Relaxed crystal structures

Cd(NH2)I (Pmma), relaxed in r2SCAN+rVV10:
{"group": "Pmma", "cell": {"a": 6.828, "b": 4.448, "c": 6.067}, "sites": [["Cd", "2a", 0, 0, 0], ["N", "2e", 0.25, 0, 0.2134], ["H", "4k", 0.25, 0.1815, 0.316], ["I", "2f", 0.25, 0.5, 0.7367]]}
